Relaxed structures from a DFT study of an O vacancy near the interface of Al2O3 on Al0.25Ga0.75N(0001)

They can include metastable forms and reference structures, such as a clean host or a free molecule. Learned potentials proposed many of the starting structures, and made any amorphous part.

A periodic cell (Al142Ga112H8N150O157, charge +2), relaxed in HSE06:
569
Lattice="11.037 11.47 0 -11.92 11.47 0 -0.3357 -0.4538 23.5157" pbc="T T T"
N 6.949 8.566 0.027
N 0.806 10.096 0.047
N -6.319 14.645 0.043
N 5.158 14.648 0.046
N 2.533 4.009 0.127
N -0.518 4.801 0.131
N -3.62 5.498 0.087
N -8.387 12.382 0.073
N 2.124 15.454 0.115
N -0.898 16.254 0.055
N 0.373 1.704 0.217
N 4.703 6.306 0.178
N -4.557 8.591 0.195
N 3.951 9.328 0.243
N 9.14 10.923 0.237
N -0.061 13.146 0.196
N -3.153 13.843 0.172
N 8.302 13.874 0.159
N 4.285 17.763 0.222
N 0.433 21.652 0.221
N 1.737 7.088 0.28
N -1.433 7.841 0.334
N -7.519 9.35 0.261
N -2.356 10.906 0.338
N -5.365 11.639 0.342
N 6.117 11.62 0.271
N 1.329 18.568 0.262
Ga -2.275 17.504 0.603
Ga 8.735 9.078 0.716
Al 4.75 12.922 0.715
Ga 1.767 13.638 0.721
Ga -1.391 14.489 0.749
Ga -4.532 15.172 0.673
Ga 6.926 15.189 0.7
Ga -5.367 18.208 0.667
Ga -0.995 3.019 0.768
Ga 1.226 5.267 0.819
Ga -1.899 6.002 0.827
Ga -4.927 6.759 0.798
Al 3.483 7.58 0.848
Ga 0.358 8.361 0.85
Al 5.681 9.829 0.812
Ga 2.567 10.633 0.753
Ga -0.511 11.339 0.806
Ga 10.938 11.385 0.848
Al 7.864 12.177 0.839
Al -6.713 12.941 0.779
Ga -9.727 13.668 0.756
Ga -7.594 15.943 0.76
Ga 3.901 15.932 0.777
Ga 0.823 16.725 0.787
Ga -0.044 19.844 0.83
Ga -2.807 9.08 0.915
Al -5.797 9.834 0.883
Ga -8.83 10.662 0.868
Al -3.611 12.172 0.908
Al 3.074 19.055 0.858
N 6.545 6.795 2.634
N -2.288 17.513 2.611
N -0.957 2.974 2.715
N 4.329 4.496 2.712
N -4.951 6.799 2.749
N 3.408 7.563 2.727
N 5.684 9.879 2.693
N 2.561 10.67 2.71
N -0.523 11.377 2.748
N 7.813 12.14 2.722
N -6.729 12.876 2.701
N 4.741 12.857 2.657
N -9.756 13.644 2.721
N 1.725 13.639 2.695
N -1.387 14.453 2.695
N -4.499 15.211 2.651
N 6.963 15.192 2.694
N 3.883 15.959 2.732
N 0.816 16.78 2.739
N 2.966 19.041 2.741
N -3.168 20.542 2.668
N 1.246 5.307 2.765
N -1.862 6.016 2.776
N 0.399 8.313 2.79
N -2.75 9.091 2.826
N -5.81 9.893 2.764
N -8.897 10.681 2.791
N 10.945 11.383 2.77
N -3.668 12.157 2.776
N -0.047 19.781 2.754
Ga 4.779 6.293 3.319
Ga 6.988 8.57 3.331
Ga 3.885 9.369 3.326
Al 6.075 11.645 3.31
Al 3.012 12.401 3.332
Ga 8.297 13.934 3.346
Ga -3.165 13.954 3.346
Ga -6.259 14.683 3.32
Ga 5.203 14.658 3.321
Ga 2.115 15.446 3.344
Ga -0.967 16.245 3.332
Ga -4.051 16.997 3.289
Ga -1.851 19.275 3.333
Ga 0.368 1.709 3.373
Ga 2.56 3.988 3.35
Ga -0.525 4.751 3.389
Ga -3.643 5.499 3.367
Al 1.689 7.051 3.374
Ga -1.403 7.808 3.389
Ga -4.518 8.576 3.422
Ga -7.59 9.361 3.388
Ga 0.817 10.12 3.394
Ga -2.303 10.889 3.402
Ga 9.158 10.865 3.358
Al -5.404 11.653 3.361
Al -8.46 12.421 3.376
Ga -0.064 13.174 3.353
Ga 4.316 17.751 3.363
Al 1.248 18.518 3.366
Ga 0.371 21.592 3.397
N 6.085 11.643 5.214
N 2.968 12.371 5.249
N 0.316 1.723 5.323
N -2.696 2.468 5.306
N 2.554 3.983 5.297
N -0.549 4.707 5.343
N -3.669 5.541 5.318
N -6.689 6.312 5.319
N 4.814 6.321 5.279
N 1.672 7.04 5.269
N -1.44 7.84 5.336
N 7.006 8.56 5.294
N -7.633 9.382 5.326
N 3.852 9.391 5.277
N -10.652 10.123 5.341
N 0.831 10.132 5.337
N 9.17 10.824 5.315
N -5.394 11.648 5.255
N -8.507 12.376 5.279
N -0.125 13.2 5.31
N -3.132 13.955 5.303
N -6.26 14.694 5.273
N 5.201 14.681 5.278
N 2.099 15.451 5.296
N -0.997 16.193 5.304
N -4.091 17.026 5.255
N 1.22 18.511 5.266
N -1.884 19.31 5.289
N -4.489 8.561 5.369
N -2.301 10.842 5.351
Al -0.978 2.958 5.944
Ga -4.065 3.727 5.915
Ga 4.332 4.517 5.88
Ga 1.226 5.258 5.943
Ga -1.875 6.027 5.92
Al -4.952 6.802 5.918
Al 6.548 6.811 5.879
Ga -8.055 7.576 5.93
Ga 3.441 7.586 5.894
Ga 0.352 8.332 5.93
Al -2.742 9.087 5.934
Al 8.738 9.079 5.915
Ga -5.842 9.868 5.933
Ga 5.648 9.862 5.887
Al -8.925 10.633 5.932
Al 2.559 10.633 5.911
Ga 7.847 12.141 5.91
Ga -3.628 12.158 5.925
Ga -6.732 12.908 5.908
Ga 4.742 12.894 5.893
Ga 1.66 13.667 5.945
Al -1.412 14.443 5.934
Ga -4.49 15.223 5.903
Ga 3.875 15.973 5.897
Ga 0.776 16.728 5.942
Ga -2.312 17.505 5.909
Ga -0.099 19.796 5.934
Ga -0.094 -0.086 5.952
Ga 2.1 2.2 5.95
Ga -0.525 11.395 5.959
N 4.275 4.503 7.822
N -4.958 6.803 7.805
N 6.545 6.813 7.776
N 3.437 7.625 7.85
N -2.732 9.102 7.828
N 8.751 9.096 7.817
N 5.593 9.872 7.841
N -8.915 10.607 7.833
N 2.569 10.608 7.812
N 4.722 12.913 7.847
N 3.817 15.963 7.842
N -0.064 -0.052 7.913
N 2.058 2.232 7.922
N -0.988 2.907 7.853
N -4.05 3.696 7.868
N 1.248 5.229 7.915
N -1.868 6.014 7.859
N -8.062 7.616 7.884
N 0.346 8.321 7.876
N -5.9 9.875 7.877
N -0.5 11.426 7.917
N -3.639 12.184 7.884
N 7.843 12.17 7.873
N -6.756 12.921 7.856
N 1.616 13.703 7.929
N -1.424 14.389 7.853
N -4.477 15.19 7.862
N 0.797 16.699 7.927
N -2.305 17.492 7.858
N -0.104 19.783 7.89
Ga -6.732 6.294 8.427
Ga 4.768 6.308 8.395
Ga -4.522 8.614 8.439
Ga 6.962 8.62 8.441
Al 3.861 9.381 8.45
Ga -6.286 14.712 8.428
Ga 5.178 14.705 8.444
Al 0.326 1.694 8.527
Al -2.738 2.447 8.453
Al 2.571 3.977 8.463
Ga -0.578 4.721 8.492
Ga -3.644 5.519 8.462
Ga 1.677 7.056 8.484
Ga -1.425 7.795 8.494
Al -7.631 9.372 8.48
Ga -10.674 10.095 8.532
Ga 0.81 10.099 8.523
Ga -2.288 10.89 8.492
Ga 9.19 10.883 8.496
Ga -5.421 11.662 8.507
Ga 6.06 11.657 8.494
Ga -8.523 12.395 8.506
Ga 2.957 12.39 8.498
Al -0.117 13.167 8.535
Al -3.175 13.928 8.454
Al 2.117 15.449 8.492
Ga -1.022 16.199 8.516
Ga -4.076 17.007 8.48
Ga 1.223 18.517 8.525
Ga -1.871 19.267 8.521
N -2.715 2.471 10.339
N 4.772 6.289 10.317
N -3.159 13.942 10.342
N 2.645 3.987 10.373
N -3.681 5.531 10.41
N -6.731 6.273 10.35
N -1.428 7.761 10.44
N -4.551 8.687 10.373
N 6.932 8.703 10.386
N -7.642 9.399 10.382
N 3.849 9.417 10.35
N -2.276 10.884 10.439
N -6.314 14.74 10.365
N 5.143 14.743 10.386
N 2.18 15.462 10.42
N -4.115 17.024 10.446
N 0.299 1.693 10.478
N -0.615 4.703 10.462
N 1.68 7.03 10.458
N -10.635 10.049 10.502
N 0.844 10.048 10.489
N 9.209 10.883 10.45
N -5.471 11.666 10.472
N 6.016 11.671 10.461
N -8.556 12.365 10.478
N 2.927 12.358 10.471
N -0.149 13.159 10.494
N -1.073 16.18 10.499
N 1.223 18.489 10.514
N -1.876 19.239 10.482
Ga -4.087 3.715 10.921
Al 4.379 4.564 10.945
Ga 1.221 5.202 10.868
Ga 3.478 7.599 10.931
Ga -4.522 15.192 10.918
Ga 0.755 16.666 10.948
Ga 2.082 2.238 11.046
Al -1.032 2.939 11.026
Ga -4.989 6.856 10.951
Ga 6.49 6.881 10.984
Ga -8.006 7.583 10.999
Ga -2.744 9.105 10.985
Ga 8.735 9.117 11.03
Al -5.895 9.891 10.987
Al 5.579 9.911 10.996
Ga -6.8 12.986 11.024
Ga 4.682 12.979 11.025
Ga 1.643 13.687 11.037
Al -1.483 14.404 11.038
Al 3.922 16.032 11.014
Ga 0.327 8.258 11.12
Al -8.932 10.607 11.113
Al 2.546 10.599 11.1
Ga -3.649 12.154 11.055
Ga 7.833 12.162 11.054
Ga -1.955 6.013 11.157
Ga -11.979 11.311 11.151
Ga -0.514 11.284 11.165
Ga -2.403 17.5 11.232
Ga -0.115 19.738 11.156
H -3.617 12.183 12.595
H 7.869 12.192 12.595
O 1.129 4.989 12.701
O -4.925 7.311 12.722
O 3.821 7.462 12.741
O -6.166 9.848 12.728
O 5.288 9.897 12.739
O -7.211 16.227 12.707
O -7.686 7.423 12.818
O 6.57 7.385 12.763
O -2.45 8.947 12.808
O -7.173 13.505 12.846
O 6.879 14.836 12.759
O -4.583 14.88 12.763
O 4.238 16.21 12.79
O 0.58 16.449 12.805
O -1.082 2.976 12.853
O -8.886 10.809 12.915
O 2.568 10.786 12.9
O 4.313 13.463 12.858
O -1.525 14.434 12.875
O -2.875 20.458 12.879
O 1.876 2.43 12.972
O -2.506 6.108 12.99
O 0.194 7.877 13.023
O -0.269 10.723 12.972
O 1.464 13.856 12.985
O -0.663 22.257 12.972
O -2.916 17.655 13.109
O -0.245 19.395 13.09
Al -3.364 7.634 13.539
Al 0.504 3.55 13.644
Al 5.242 14.841 13.64
Al -6.235 14.876 13.613
Al 0.101 14.891 13.626
Al -3.811 19.163 13.632
Al -2.723 2.841 13.735
Al 3.876 5.986 13.725
Al -6.201 8.233 13.697
Al 5.229 8.28 13.676
Al 0.77 6.37 13.758
Al -7.313 10.687 13.817
Al -3.169 14.361 13.772
Al 0.341 17.874 13.839
Al -0.937 9.187 13.911
Al 4.128 10.734 13.861
Al 3.47 17.467 13.875
Al -1.319 20.799 13.891
Al 2.913 13.579 13.988
Al -8.592 13.653 13.966
Al 1.118 11.136 14.167
Al -10.325 11.223 14.199
O -0.415 5.365 14.585
O 2.334 6.165 14.62
O -3.246 12.775 14.617
O 8.254 12.755 14.626
O -4.555 8.533 14.746
Al -2.192 5.699 14.777
O -6.404 11.841 14.8
O 5.107 11.84 14.842
O -7.783 15.048 14.813
O 1.877 17.619 14.778
O 4.964 6.705 14.863
O -6.414 6.754 14.936
O 6.886 8.485 14.907
O -7.289 9.268 14.863
O 4.199 9.277 14.874
O 3.674 14.967 14.866
O -0.85 17.164 14.866
Al -2.656 17.26 14.934
O 0.418 0.841 15.049
O -2.48 3.947 15.043
O -1.934 7.598 14.976
O 2.67 12.111 14.999
O -8.851 12.209 15.007
O -0.019 12.297 15.016
O 0.717 9.647 15.106
O -2.026 10.184 15.075
O 9.525 10.197 15.129
O 6.219 14.348 15.109
O -5.247 14.379 15.091
O -2.899 15.475 15.076
Al -1.776 11.901 15.218
O -2.659 19.144 15.247
O 0.317 21.19 15.151
Al 9.71 11.926 15.285
O 0.839 3.38 15.379
Al -4.898 12.535 15.409
Al 6.621 12.513 15.45
O 0.271 14.868 15.375
O -3.989 5.837 15.525
O -4.496 17.291 15.662
Al -3.486 9.509 15.803
Al 6.27 7.094 15.937
Al 8.088 9.439 15.886
Al -5.003 7.221 16.016
Al -3.994 4.122 16.175
Al -4.442 15.563 16.232
Al -0.148 4.752 16.308
Al -7.432 12.203 16.336
Al 2.315 6.342 16.387
O -4.22 10.983 16.36
O 7.354 10.976 16.36
Al 4.106 12.189 16.39
Al -0.67 16.195 16.394
Al 0.553 1.963 16.538
Al -7.517 8.975 16.544
Al 0.058 13.372 16.54
Al 4.005 9.001 16.573
Al 3.904 15.3 16.603
Al -7.586 15.352 16.556
Al 1.777 17.747 16.572
O 2.488 8.084 16.712
Al 0.958 9.09 16.747
O -1.145 1.276 16.807
O -1.764 5.691 16.818
O -1.642 12.668 16.77
O 1.972 19.526 16.779
Al 0.518 20.6 16.776
O 0.706 6.149 16.859
Al -1.867 7.467 16.885
O -2.272 17.127 16.9
O -3.531 8.161 16.973
O -5.787 12.752 17.019
O 5.747 12.714 17.079
O -8.074 13.754 17.099
O 5.268 7.85 17.235
O -6.23 7.933 17.241
O 3.409 13.696 17.176
O 5.482 15.875 17.229
Al -2.421 18.91 17.168
O 3.24 5.12 17.262
O -0.703 8.766 17.272
O -7.606 10.619 17.288
O 3.994 10.62 17.314
O -6.021 15.862 17.273
O 2.826 16.551 17.318
O 0.23 17.42 17.323
O 7.987 8.458 17.427
O -1.106 20.149 17.354
O -0.205 3.423 17.533
O -0.697 14.785 17.537
O -3.005 3.696 17.664
O -3.466 15.081 17.705
Al -1.891 2.381 17.945
Al 6.787 11.634 17.917
Al -4.761 11.699 17.886
O -10.344 12.845 17.954
O 0.991 12.775 18.008
Al -2.322 13.766 17.96
O 1.553 9.787 18.324
Al -2.402 5.243 18.547
O -10.047 9.783 18.455
O 8.059 12.531 18.638
O -3.467 12.508 18.662
Al -2.863 16.559 18.656
Al -8.649 13.722 18.758
O -1.768 7.142 18.861
Al 2.973 13.694 18.896
Al 5.031 7.515 18.973
Al -6.464 7.581 18.968
Al -1.227 9.144 18.961
O 6.078 10.388 18.967
Al 5.49 16.023 19.04
O -2.327 18.318 18.968
Al -1.331 20.905 18.963
O -5.593 10.681 19.071
Al 1.067 11.354 19.077
Al -10.286 11.498 19.116
Al -6.088 15.962 19.081
O 2.104 3.591 19.212
Al 2.861 5.234 19.221
O 3.742 8.704 19.235
Al 7.446 9.155 19.182
O -2.818 9.976 19.2
Al 4.212 10.509 19.202
Al -7.398 10.564 19.202
O -0.639 10.846 19.209
O -11.98 11.121 19.245
O 1.731 15.001 19.211
Al 0.256 3.395 19.321
O -6.797 5.9 19.319
O 4.593 5.86 19.308
O 1.66 6.578 19.329
O -7.789 8.749 19.327
O 8.942 10.033 19.263
Al -0.092 14.634 19.294
Al 2.547 16.636 19.277
O -8.486 12.014 19.433
O 3.041 11.952 19.45
Al -0.513 17.82 19.368
O 1.395 18.027 19.435
O -0.963 2.126 19.479
O -0.835 4.869 19.467
Al 1.927 8.376 19.494
Al -2.094 11.767 19.542
O -1.377 13.416 19.471
O -1.235 16.116 19.494
O -3.93 5.126 19.582
Al 9.428 11.908 19.58
O -7.117 14.57 19.557
O 4.422 14.669 19.553
Al 1.444 19.812 19.606
Al -0.201 6.581 19.688
Al -4.39 9.575 19.722
O -4.42 16.423 19.707
O 6.551 7.761 19.822
O -5.033 8.002 19.827
O 0.108 8.417 19.95
O -0.443 19.648 19.896
O 1.178 11.119 20.985
O -10.266 11.376 21.102
O 0.525 3.533 21.211
O 2.952 5.077 21.17
O 4.058 10.501 21.174
O -7.474 10.584 21.216
O 6.291 13.448 21.241
O 0.18 14.812 21.192
O 2.644 16.449 21.194
O 2.021 8.6 21.319
O 7.554 9.424 21.256
O -2.665 11.921 21.278
O 8.87 12.036 21.29
O -5.017 14.01 21.319
O -0.859 17.617 21.319
O -9.525 8.777 21.377
O 3.029 13.639 21.393
O -6.281 16.161 21.428
O -2.543 3.779 21.49
Al -3.88 5.054 21.53
O -0.679 6.278 21.456
O 4.73 7.597 21.523
O -4.276 9.667 21.495
Al 2.786 11.823 21.503
O -8.501 13.715 21.477
Al 4.829 14.331 21.456
Al -6.766 14.384 21.465
O -2.795 15.093 21.462
Al -4.466 15.847 21.469
O 5.373 16.156 21.459
O -3.478 6.851 21.615
O -6.71 7.566 21.613
Al 6.447 8.167 21.643
O -1.47 9.174 21.624
Al 0.454 9.527 21.602
Al -8.653 11.924 21.64
Al -1.196 15.86 21.619
O -1.54 20.957 21.607
Al -0.893 4.467 21.738
Al 1.844 14.962 21.75
Al -1.514 19.157 21.685
Al 2.202 3.579 21.76
Al 4.378 5.847 21.83
Al -4.884 7.983 21.768
Al -3.422 13.45 21.815
Al 7.907 13.518 21.782
Al 3.605 8.945 21.907
Al -7.825 8.963 21.907
Al -10.835 9.918 21.898
Al 8.835 10.393 21.912
Al 4.034 17.271 21.874
Al -1.861 7.444 22.026
Al -2.751 10.339 22.044
H 0.023 1.244 22.713
H -0.382 12.681 22.692
H 1.363 6.648 22.777
H -5.684 11.125 22.836
H 5.785 11.196 22.762
H 0.979 18.092 22.758
N -4.37 16.503 23.393
N 2.739 11.892 23.504
N -2.129 18.904 23.48
